Relaxed crystal structures

ZrMn2P2 (I4/mmm), relaxed in r2SCAN:
{"group": "I4/mmm", "cell": {"a": 3.736, "c": 9.759}, "sites": [["Zr", "2a", 0, 0, 0], ["Mn", "4d", 0, 0.5, 0.25], ["P", "4e", 0, 0, 0.3818]]}

MnP (P213), no spin, relaxed in r2SCAN:
{"group": "P2_13", "cell": {"a": 4.461}, "sites": [["Mn", "4a", 0.1141, 0.1141, 0.1141], ["P", "4a", 0.8287, 0.8287, 0.8287]]}

Mn2P3 (Pcca), relaxed in r2SCAN:
{"group": "Pcca", "cell": {"a": 5.359, "b": 5.004, "c": 9.745}, "sites": [["Mn", "4d", 0.25, 0, 0.0853], ["Mn", "4e", 0.25, 0.5, 0.2403], ["P", "4c", 0, 0.1398, 0.25], ["P", "8f", 0.0533, 0.3224, 0.9314]]}

Mn2P3 (Pcca), no spin, relaxed in r2SCAN:
{"group": "Pcca", "cell": {"a": 5.301, "b": 5.018, "c": 9.254}, "sites": [["Mn", "4d", 0.25, 0, 0.0812], ["Mn", "4e", 0.25, 0.5, 0.2316], ["P", "4c", 0, 0.1486, 0.25], ["P", "8f", 0.0572, 0.3212, 0.9259]]}

Zr2Mn3P (P63/mmc), relaxed in r2SCAN:
{"group": "P6_3/mmc", "cell": {"a": 5.139, "c": 8.061}, "sites": [["Zr", "4f", "1/3", "2/3", 0.0587], ["P", "2a", 0, 0, 0], ["Mn", "6h", 0.8309, 0.6618, 0.25]]}
